Relaxed surfaces of YGe3 (Cmcm)

Miller indices refer to the conventional cell with roughly a = 4.0 Å, b = 20.6 Å, c = 3.9 Å. A slab's termination, or an adsorbate's site, needn't be the most stable one. Unless it was free, the lattice is the bulk crystal's, which may come from another functional.

A (131) slab (24 Ge and 8 Y atoms), relaxed in PBEsol:
32
Lattice="5.5618 0 0 1.2814 11.1618 0 0 0 23.976" pbc="T T F"
Ge 3.619 9.558 7.688
Ge 1.017 1.779 7.865
Ge 3.575 1.789 7.852
Y 6.352 10.422 8.149
Y 4.953 6.83 8.2
Ge 2.168 7.697 8.352
Ge 3.704 4.157 8.593
Ge 0.792 4.155 8.655
Ge 0.907 0.766 10.288
Ge 3.663 0.783 10.279
Ge 6.384 8.557 10.38
Y 2.272 5.735 10.633
Y 3.581 9.366 10.688
Ge 3.73 3.18 11.041
Ge 5.044 6.518 11.044
Ge 0.87 3.138 11.062
Ge 3.662 7.497 12.932
Ge 4.976 10.835 12.935
Ge 2.274 10.877 12.914
Y 5.125 4.649 13.288
Y 6.434 8.28 13.343
Ge 2.322 5.458 13.596
Ge 0.956 2.087 13.688
Ge 3.762 2.07 13.697
Ge 2.352 9.86 15.321
Ge 5.002 9.858 15.383
Ge 0.976 6.318 15.624
Y 2.354 3.593 15.827
Y 3.754 7.185 15.776
Ge 0.846 1.074 16.111
Ge 3.85 1.064 16.124
Ge 5.087 4.457 16.288

A (021) slab (18 Ge and 6 Y atoms), relaxed in PBEsol:
24
Lattice="3.9839 0 0 1.9919 11.0571 0 0 0 25.2436" pbc="T T F"
Ge 3.984 8.998 7.748
Ge 3.984 2.754 7.83
Y 1.992 10.996 8.592
Ge 3.984 5.02 8.719
Y 1.992 7.223 9.193
Ge 1.992 1.952 9.483
Ge 3.984 9.445 10.18
Ge 1.992 4.323 10.256
Ge 3.984 1.326 11.312
Ge 3.984 7.241 11.404
Ge 3.984 3.627 12.204
Y 1.992 9.598 12.311
Y 1.992 5.705 12.933
Ge 1.992 0.618 13.04
Ge 3.984 8.062 13.84
Ge 1.992 2.92 13.932
Ge 1.992 10.979 14.987
Ge 3.984 5.857 15.063
Ge 3.984 2.293 15.761
Y 1.992 8.079 16.051
Ge 3.984 10.283 16.525
Y 1.992 4.307 16.652
Ge 1.992 1.491 17.414
Ge 3.984 6.305 17.496

A (041) slab (24 Ge and 8 Y atoms), relaxed in PBEsol:
32
Lattice="3.9839 0 0 1.9919 12.9402 0 0 0 27.7646" pbc="T T F"
Ge 3.984 7.362 7.985
Ge 1.992 1.459 8.914
Y 1.992 5.388 8.963
Ge 3.984 3.12 9.193
Ge 1.992 12.058 9.201
Y 1.992 9.117 9.355
Ge 3.984 7.26 10.471
Ge 3.984 10.898 10.694
Ge 3.984 0.939 10.899
Ge 3.984 4.842 11.126
Y 1.992 2.852 12.01
Ge 1.992 9.729 12.31
Ge 3.984 12.729 12.398
Y 1.992 6.768 12.552
Ge 3.984 4.88 13.656
Ge 3.984 8.546 13.887
Ge 1.992 11.65 13.878
Ge 3.984 2.376 14.108
Y 1.992 0.488 15.212
Ge 1.992 7.467 15.367
Ge 3.984 10.467 15.455
Y 1.992 4.404 15.754
Ge 3.984 2.413 16.639
Ge 3.984 6.316 16.865
Ge 1.992 9.298 17.071
Ge 1.992 12.936 17.294
Y 3.984 11.079 18.409
Ge 3.984 4.136 18.571
Ge 3.984 8.137 18.564
Y 1.992 1.868 18.802
Ge 1.992 5.797 18.85
Ge 1.992 12.834 19.779

A (130) slab (18 Ge and 6 Y atoms), relaxed in PBEsol:
24
Lattice="3.8811 0 0 0 11.9544 0 0 0 25.1837" pbc="T T F"
Ge 0.97 11.598 7.869
Y 0.97 2.431 8.4
Ge 0.97 5.542 8.53
Ge 0.97 9.489 9.124
Ge 2.911 0.563 9.48
Ge 2.911 4.267 9.462
Y 2.911 7.376 9.971
Ge 2.911 10.326 10.656
Ge 0.97 1.573 11.169
Y 0.97 4.519 11.663
Ge 0.97 7.685 12.168
Ge 0.97 11.377 12.396
Ge 2.911 2.563 12.788
Ge 2.911 6.255 13.016
Y 2.911 9.422 13.52
Ge 2.911 0.413 14.015
Ge 0.97 3.615 14.527
Y 0.97 6.565 15.213
Ge 0.97 1.423 15.704
Ge 0.97 9.673 15.721
Ge 2.911 4.451 16.059
Ge 2.911 8.398 16.654
Y 2.911 11.51 16.783
Ge 2.911 2.343 17.315

A (150) slab (24 Ge and 8 Y atoms), relaxed in PBEsol:
32
Lattice="3.8811 0 0 0 14.3663 0 0 0 26.5248" pbc="T T F"
Ge 0.97 12.854 8.16
Ge 2.911 4.426 8.75
Ge 0.97 6.859 8.805
Y 0.97 9.754 8.828
Ge 0.97 2.784 9.205
Y 2.911 0.499 9.29
Ge 2.911 11.81 9.364
Ge 2.911 8.121 10.236
Ge 0.97 5.216 10.666
Ge 0.97 1.293 11.383
Y 0.97 12.536 11.476
Ge 0.97 9.563 11.677
Y 2.911 3.424 11.993
Ge 2.911 6.493 12.127
Ge 2.911 0.088 12.491
Ge 2.911 10.946 13.082
Ge 0.97 7.83 13.442
Ge 0.97 4.322 14.034
Ge 0.97 12.283 14.398
Y 0.97 0.986 14.532
Ge 2.911 9.214 14.848
Y 2.911 6.24 15.049
Ge 2.911 3.117 15.142
Ge 2.911 13.561 15.859
Ge 0.97 10.656 16.289
Y 0.97 3.911 17.235
Ge 0.97 6.966 17.161
Ge 2.911 1.626 17.32
Y 2.911 9.022 17.697
Ge 2.911 11.917 17.72
Ge 0.97 14.351 17.775
Ge 2.911 5.922 18.365

A (111) slab (24 Ge and 8 Y atoms), relaxed in PBEsol:
32
Lattice="5.5618 0 0 -1.4268 10.4464 0 0 0 25.3964" pbc="T T F"
Y -0.545 8.21 7.748
Ge 2.265 9.152 7.688
Ge 0.984 3.261 8.623
Ge 3.576 3.271 8.594
Ge 3.689 5.762 8.748
Ge 0.81 5.756 8.804
Ge 2.243 0.026 9.164
Y 5.024 0.847 9.456
Y 2.267 7.786 10.379
Ge -0.497 8.669 10.552
Ge 0.904 2.866 11.214
Ge 3.677 2.908 11.188
Ge 0.883 5.365 11.407
Ge 3.724 5.407 11.367
Ge 3.666 10.064 12.111
Y 2.322 0.478 12.176
Y -0.459 7.379 13.22
Ge 2.331 8.24 13.285
Ge 3.701 2.45 14.03
Ge 0.98 2.492 13.99
Ge 3.748 4.949 14.208
Ge 0.959 4.991 14.183
Ge 0.933 9.635 14.844
Y 5.158 0.071 15.017
Y 2.401 7.01 15.941
Ge -0.38 7.831 16.232
Ge 1.053 2.101 16.592
Ge 3.736 2.096 16.649
Ge 0.879 4.597 16.774
Ge 3.848 4.586 16.802
Y 0.981 10.094 17.648
Ge 3.733 9.152 17.708

A (101) slab (48 Ge and 16 Y atoms), relaxed in PBEsol:
64
Lattice="5.5618 0 0 0 20.7071 0 0 0 25.0299" pbc="T T F"
Ge 2.113 3.854 7.539
Ge 4.894 6.5 7.539
Ge 4.849 11.066 7.566
Ge 2.068 19.995 7.566
Y 2.111 11.952 7.737
Y 4.892 19.108 7.737
Ge 4.646 4.019 7.896
Ge 1.865 6.334 7.896
Ge 3.497 0.824 8.841
Ge 0.716 9.529 8.841
Ge 3.446 14.302 8.947
Ge 0.665 16.758 8.947
Y 0.715 1.682 8.998
Y 3.496 8.671 8.998
Ge 0.844 14.276 9.265
Ge 3.625 16.784 9.265
Ge 2.305 3.959 10.121
Ge 5.085 6.395 10.121
Y 4.819 12.044 10.408
Y 2.038 19.017 10.408
Ge 4.969 3.902 10.532
Ge 2.188 6.451 10.532
Ge 2.019 11.124 10.455
Ge 4.8 19.937 10.455
Ge 3.15 14.242 11.534
Ge 0.369 16.819 11.534
Ge 0.642 0.828 11.798
Y 3.421 1.695 11.767
Y 0.64 8.659 11.767
Ge 3.423 9.525 11.798
Ge 0.458 14.332 11.888
Ge 3.239 16.729 11.888
Ge 4.885 3.978 13.142
Ge 2.105 6.375 13.142
Ge 4.702 11.182 13.232
Ge 1.921 19.879 13.232
Y 1.923 12.048 13.262
Y 4.704 19.012 13.262
Ge 2.194 3.888 13.495
Ge 4.975 6.465 13.495
Ge 0.375 14.256 14.498
Ge 3.156 16.805 14.498
Ge 3.324 0.77 14.575
Y 0.525 1.69 14.622
Y 3.306 8.663 14.622
Ge 0.544 9.584 14.575
Ge 3.039 14.313 14.909
Ge 0.258 16.748 14.909
Ge 4.5 3.923 15.764
Ge 1.719 6.431 15.764
Y 4.629 12.036 16.032
Y 1.848 19.025 16.032
Ge 1.898 3.949 16.083
Ge 4.679 6.405 16.083
Ge 1.847 11.178 16.189
Ge 4.627 19.883 16.189
Ge 0.697 14.373 17.134
Ge 3.478 16.688 17.134
Y 3.233 1.599 17.293
Y 0.452 8.755 17.293
Ge 0.495 0.712 17.463
Ge 3.276 9.642 17.463
Ge 3.231 14.207 17.491
Ge 0.45 16.854 17.491

A (010) slab (36 Ge and 12 Y atoms), relaxed in PBEsol:
48
Lattice="3.9839 0 0 0 11.6433 0 0 0 33.5619" pbc="T T F"
Ge 3.973 5.1 6.781
Ge 1.98 6.985 7.305
Ge 1.981 10.369 7.276
Ge 3.973 8.812 7.861
Ge 1.981 0.95 8.373
Ge 1.981 4.515 8.351
Y 3.973 2.769 9.825
Y 3.973 6.641 9.827
Y 3.973 10.676 9.949
Ge 1.981 8.625 10.647
Ge 1.981 0.888 10.923
Ge 1.981 4.743 10.894
Ge 1.981 6.741 12.398
Ge 1.981 10.521 12.406
Ge 1.981 2.822 12.486
Y 3.972 0.846 13.307
Y 3.973 4.768 13.292
Y 3.972 8.623 13.288
Ge 1.98 0.858 15.512
Ge 3.973 2.808 15.521
Ge 1.98 4.771 15.505
Ge 3.973 6.694 15.532
Ge 1.98 8.635 15.493
Ge 3.973 10.569 15.533
Ge 1.99 0.869 17.991
Ge 3.983 2.821 18.001
Ge 1.99 4.751 17.981
Ge 3.983 6.7 18.013
Ge 1.99 8.623 17.972
Ge 3.983 10.56 18.006
Y 1.991 2.829 20.218
Y 1.991 6.678 20.221
Y 1.991 10.545 20.201
Ge 3.983 0.881 21.021
Ge 3.983 4.8 21.119
Ge 3.983 8.575 21.101
Ge 3.983 2.799 22.617
Ge 3.983 10.588 22.581
Ge 3.983 6.684 22.869
Y 1.991 8.736 23.556
Y 1.991 0.827 23.683
Y 1.991 4.698 23.682
Ge 3.982 10.653 25.134
Ge 3.982 2.571 25.159
Ge 1.99 6.874 25.648
Ge 3.983 5.041 26.203
Ge 3.982 8.429 26.227
Ge 1.99 3.152 26.725

A (170) slab (90 Ge and 30 Y atoms), relaxed in PBEsol:
120
Lattice="11.6433 0 0 0 17.3672 0 0 0 28.0075" pbc="T T F"
Ge 0.97 0.621 8.47
Ge 4.852 0.622 8.47
Ge 8.732 0.622 8.47
Ge 0.97 5.073 9.127
Ge 4.852 5.078 9.126
Ge 8.732 5.078 9.126
Y 2.91 2.766 9.252
Y 6.792 2.766 9.253
Y 10.674 2.766 9.252
Ge 0.97 7.499 9.338
Ge 4.851 7.494 9.376
Ge 8.733 7.494 9.376
Ge 2.911 10.628 9.493
Ge 6.792 10.623 9.485
Ge 10.673 10.628 9.493
Y 0.97 15.034 9.555
Y 4.852 15.034 9.555
Y 8.732 15.034 9.555
Ge 0.97 12.131 9.766
Ge 4.854 12.128 9.767
Ge 8.73 12.128 9.767
Ge 2.911 17.134 9.804
Ge 6.792 17.134 9.804
Ge 10.673 17.134 9.804
Ge 2.899 8.505 10.666
Ge 6.792 8.508 10.675
Ge 10.685 8.505 10.666
Ge 0.97 3.672 11.259
Ge 4.852 3.675 11.26
Ge 8.732 3.675 11.26
Ge 2.911 13.862 11.34
Ge 6.792 13.863 11.341
Ge 10.673 13.862 11.34
Y 2.909 5.844 11.522
Y 6.792 5.844 11.526
Y 10.675 5.844 11.522
Y 0.97 0.732 11.833
Y 4.852 0.732 11.833
Y 8.732 0.732 11.833
Ge 0.97 10.82 11.976
Ge 4.853 10.818 11.977
Ge 8.731 10.818 11.977
Ge 0.97 15.256 12.407
Ge 4.852 15.255 12.408
Ge 8.731 15.255 12.408
Ge 2.911 2.76 12.584
Ge 6.792 2.759 12.585
Ge 10.673 2.76 12.584
Ge 2.911 12.205 13.169
Ge 6.792 12.204 13.17
Ge 10.673 12.205 13.169
Ge 0.97 7.059 13.295
Ge 4.852 7.056 13.296
Ge 8.732 7.056 13.296
Y 2.911 9.214 13.646
Y 6.792 9.214 13.648
Y 10.673 9.214 13.646
Ge 2.91 16.843 13.639
Ge 6.792 16.845 13.641
Ge 10.673 16.843 13.639
Y 0.97 4.03 14.36
Y 4.851 4.029 14.362
Y 8.732 4.029 14.362
Ge 0.97 13.766 14.367
Ge 4.852 13.767 14.368
Ge 8.732 13.767 14.368
Ge 2.911 6.188 14.711
Ge 6.792 6.185 14.713
Ge 10.673 6.188 14.711
Ge 0.97 1.04 14.838
Ge 4.851 1.039 14.838
Ge 8.733 1.039 14.838
Ge 0.97 10.484 15.422
Ge 4.851 10.483 15.423
Ge 8.733 10.483 15.423
Ge 2.91 15.355 15.6
Ge 6.792 15.355 15.601
Ge 10.674 15.355 15.6
Ge 2.91 2.425 16.03
Ge 6.792 2.424 16.032
Ge 10.674 2.425 16.03
Y 2.91 12.512 16.175
Y 6.792 12.512 16.175
Y 10.673 12.512 16.175
Y 0.97 7.4 16.481
Y 4.853 7.399 16.485
Y 8.73 7.399 16.485
Ge 2.911 9.569 16.748
Ge 6.792 9.571 16.748
Ge 10.673 9.569 16.748
Ge 0.97 16.748 16.666
Ge 4.851 16.748 16.668
Ge 8.733 16.748 16.668
Ge 0.97 4.736 17.332
Ge 4.863 4.739 17.342
Ge 8.721 4.739 17.342
Ge 2.909 1.115 18.241
Ge 6.792 1.113 18.242
Ge 10.675 1.115 18.241
Ge 0.97 13.477 18.204
Ge 4.851 13.476 18.204
Ge 8.733 13.476 18.204
Ge 0.97 2.62 18.523
Ge 4.851 2.615 18.514
Ge 8.732 2.615 18.514
Y 2.911 15.577 18.452
Y 6.792 15.576 18.453
Y 10.673 15.577 18.452
Ge 2.912 5.75 18.631
Ge 10.672 5.75 18.631
Ge 6.792 5.745 18.669
Y 0.97 10.477 18.754
Y 4.852 10.478 18.755
Y 8.732 10.478 18.755
Ge 2.911 8.166 18.882
Ge 6.792 8.17 18.88
Ge 10.673 8.166 18.882
Ge 2.911 12.622 19.538
Ge 6.792 12.623 19.538
Ge 10.673 12.622 19.538
